Relaxed structures from a DFT study of SiMe3Cl adsorbed on a free monolayer of MoS2, with one top S in 16 missing

They can include metastable forms and reference structures, such as a clean host or a free molecule. Learned potentials proposed many of the starting structures, and made any amorphous part.

A slab (C3ClH9Mo16S31Si), relaxed in r2SCAN+rVV10 with the first atom held:
61
Lattice="12.6927 0 0 -6.3464 10.9922 0 0 0 24" pbc="T T F"
S 1.587 0.916 5.052
S 6.33 9.177 4.999
S 4.749 0.935 5.104
S 7.915 0.934 5.106
S 11.075 0.915 5.054
S -0.016 3.679 5.081
S 3.167 3.676 5.094
S 6.331 3.676 5.105
S 9.496 3.675 5.094
S -1.604 6.429 5.081
S 1.573 6.43 5.082
S 4.767 6.423 5.055
S 7.894 6.423 5.054
S -3.195 9.199 5.053
S -0.013 9.187 5.094
S 3.165 9.199 5.056
Mo -0.016 1.817 6.609
Mo 3.152 1.838 6.647
Mo 9.51 1.838 6.648
Mo -1.607 4.594 6.638
Mo 1.576 4.594 6.638
Mo 4.751 4.607 6.648
Mo 7.912 4.606 6.647
Mo -3.217 7.36 6.61
Mo -0.015 7.35 6.638
Mo 3.186 7.36 6.612
Mo 6.33 7.401 6.569
Mo -4.825 10.066 6.567
Mo -1.613 10.094 6.646
Mo 1.584 10.093 6.649
Mo 4.794 10.064 6.57
Mo 6.332 1.849 6.664
S 1.524 0.859 8.162
S 4.733 0.926 8.211
S 7.929 0.926 8.213
S 11.138 0.859 8.165
S -0.015 3.656 8.177
S 3.154 3.682 8.201
S 6.332 3.694 8.212
S 9.508 3.683 8.202
S -1.623 6.44 8.177
S 1.591 6.44 8.177
S 4.786 6.506 8.166
S 7.875 6.504 8.164
S -3.275 9.175 8.157
S -0.016 9.173 8.202
S 3.247 9.173 8.167
Cl 6.442 9.164 10.472
H -3.228 7.649 10.729
H -3.232 10.724 10.738
H 1.958 0.626 11.728
C -3.727 7.649 11.7
C -3.755 10.729 11.696
H 8.353 6.747 11.763
Si -4.754 9.18 11.932
H -2.955 7.59 12.473
H -3.004 10.819 12.486
C 7.071 9.177 13.577
H 6.444 8.291 13.688
H 6.433 10.056 13.684
H -4.896 9.183 14.394

A slab (C3ClH9Mo16S31Si), relaxed in r2SCAN+rVV10 with the first atom held:
61
Lattice="12.6927 0 0 -6.3464 10.9922 0 0 0 24" pbc="T T F"
S 1.587 0.916 5.052
S 4.766 6.42 5.045
S 7.895 6.421 5.046
S -3.196 9.2 5.049
S 3.164 9.2 5.047
S 6.331 9.177 4.996
S 4.747 0.935 5.101
S 7.914 0.935 5.101
S 11.075 0.916 5.051
S -0.016 3.677 5.077
S 3.167 3.672 5.09
S 6.331 3.675 5.1
S 9.494 3.674 5.091
S -1.604 6.428 5.074
S 1.571 6.428 5.073
S -0.017 9.188 5.089
Mo -0.016 1.816 6.608
Mo 3.152 1.837 6.646
Mo 9.509 1.837 6.645
Mo -1.607 4.593 6.633
Mo 1.576 4.593 6.632
Mo 4.751 4.605 6.642
Mo 7.91 4.607 6.644
Mo -0.016 7.35 6.63
Mo -3.217 7.361 6.602
Mo 3.184 7.361 6.6
Mo 6.331 7.397 6.561
Mo -4.825 10.064 6.567
Mo -1.615 10.093 6.644
Mo 1.582 10.093 6.642
Mo 4.793 10.064 6.564
Mo 6.331 1.849 6.66
S 4.783 6.504 8.15
S 1.524 0.858 8.163
S 4.734 0.926 8.209
S 7.928 0.925 8.209
S 11.137 0.857 8.162
S -0.016 3.658 8.173
S 3.154 3.683 8.198
S 6.33 3.693 8.209
S 9.507 3.683 8.198
S -1.624 6.441 8.17
S 1.591 6.44 8.169
S 7.877 6.508 8.157
S -3.276 9.171 8.16
S -0.016 9.171 8.196
S 3.244 9.172 8.158
H 6.015 8.739 9.793
H 3.353 7.254 10.63
C 6.224 8.903 10.852
H 7.308 8.917 10.981
H 5.838 9.892 11.117
Cl 6.247 5.751 11.377
C 3.599 7.493 11.666
Si 5.437 7.599 11.921
H 3.122 8.447 11.911
H 3.161 6.721 12.301
C 5.857 7.86 13.713
H 6.938 7.876 13.865
H 5.452 8.813 14.064
H 5.44 7.066 14.334

A slab (C3ClH9Mo16S31Si), relaxed in r2SCAN+rVV10 with the first atom held:
61
Lattice="12.6927 0 0 -6.3464 10.9922 0 0 0 24" pbc="T T F"
S 1.587 0.916 5.052
S 6.331 9.176 4.999
S 4.75 0.935 5.103
S 7.916 0.933 5.105
S 11.076 0.914 5.055
S -0.014 3.678 5.08
S 3.169 3.675 5.094
S 6.332 3.675 5.104
S 9.497 3.673 5.094
S -1.602 6.428 5.08
S 1.575 6.429 5.081
S 4.768 6.423 5.054
S 7.896 6.422 5.052
S -3.194 9.198 5.051
S -0.011 9.186 5.093
S 3.167 9.198 5.056
Mo -0.014 1.816 6.61
Mo 3.153 1.837 6.646
Mo 9.512 1.837 6.648
Mo -1.605 4.593 6.637
Mo 1.577 4.593 6.637
Mo 4.753 4.606 6.648
Mo 7.913 4.606 6.646
Mo -0.014 7.349 6.637
Mo -3.215 7.358 6.608
Mo 3.187 7.36 6.611
Mo 6.332 7.4 6.569
Mo -4.824 10.065 6.566
Mo -1.611 10.093 6.644
Mo 1.586 10.092 6.649
Mo 4.795 10.063 6.57
Mo 6.333 1.848 6.663
S 1.526 0.858 8.163
S 4.735 0.925 8.21
S 7.931 0.925 8.212
S 11.139 0.858 8.166
S -0.014 3.656 8.177
S 3.156 3.681 8.201
S 6.333 3.693 8.211
S 9.509 3.682 8.201
S -1.621 6.439 8.176
S 1.593 6.439 8.177
S 4.788 6.505 8.165
S 7.877 6.503 8.162
S -3.273 9.174 8.155
S -0.015 9.172 8.201
S 3.248 9.172 8.167
Cl 6.494 9.158 10.507
H -3.178 7.606 10.68
H -3.158 10.683 10.712
H 2.073 0.585 11.748
H 8.409 6.706 11.721
C -3.662 7.6 11.658
C -3.653 10.681 11.684
Si -4.665 9.141 11.928
H -2.878 7.523 12.418
H -2.878 10.749 12.453
C 7.202 9.129 13.594
H 6.57 8.248 13.712
H 6.577 10.014 13.728
H -4.742 9.119 14.391

A slab (C3ClH9Mo16S31Si), relaxed in r2SCAN+rVV10 with the first atom held:
61
Lattice="12.6927 0 0 -6.3464 10.9922 0 0 0 24" pbc="T T F"
S 1.587 0.916 5.052
S 6.33 9.174 5.002
S 4.749 0.932 5.107
S 7.913 0.932 5.108
S 11.074 0.914 5.054
S -0.016 3.677 5.083
S 3.168 3.675 5.097
S 6.331 3.675 5.109
S 9.494 3.673 5.098
S -1.603 6.427 5.083
S 1.573 6.427 5.085
S 4.767 6.422 5.059
S 7.894 6.42 5.058
S -3.193 9.195 5.054
S -0.015 9.185 5.098
S 3.163 9.196 5.057
Mo -0.017 1.815 6.612
Mo 3.153 1.836 6.648
Mo 9.509 1.835 6.65
Mo -1.607 4.591 6.64
Mo 1.575 4.591 6.641
Mo -0.016 7.348 6.641
Mo -3.216 7.357 6.612
Mo 3.185 7.358 6.615
Mo 6.331 7.4 6.574
Mo -4.822 10.064 6.566
Mo 4.792 10.064 6.57
Mo 6.331 1.846 6.668
Mo 4.751 4.605 6.653
Mo 7.911 4.604 6.652
Mo -1.615 10.091 6.651
Mo 1.583 10.091 6.652
S 1.525 0.858 8.159
S 4.732 0.924 8.215
S 7.929 0.924 8.216
S 11.136 0.856 8.165
S -0.016 3.653 8.181
S 3.153 3.679 8.205
S 6.331 3.691 8.217
S 9.509 3.679 8.205
S -1.622 6.437 8.18
S 1.59 6.437 8.181
S 4.785 6.505 8.17
S 7.878 6.504 8.169
S -3.277 9.17 8.165
S -0.016 9.17 8.205
S 3.245 9.172 8.168
H 6.597 9.588 9.754
H 2.896 0.027 10.709
C 6.349 9.393 10.8
H 5.26 9.397 10.893
H 6.706 8.388 11.044
Cl 0.01 1.532 11.435
C -3.722 10.735 11.727
H -3.264 9.765 11.938
Si -5.568 10.647 11.935
H 3.057 0.479 12.408
C 6.655 10.325 13.704
H 5.571 10.318 13.827
H 7.038 9.354 14.03
H 0.719 0.097 14.366
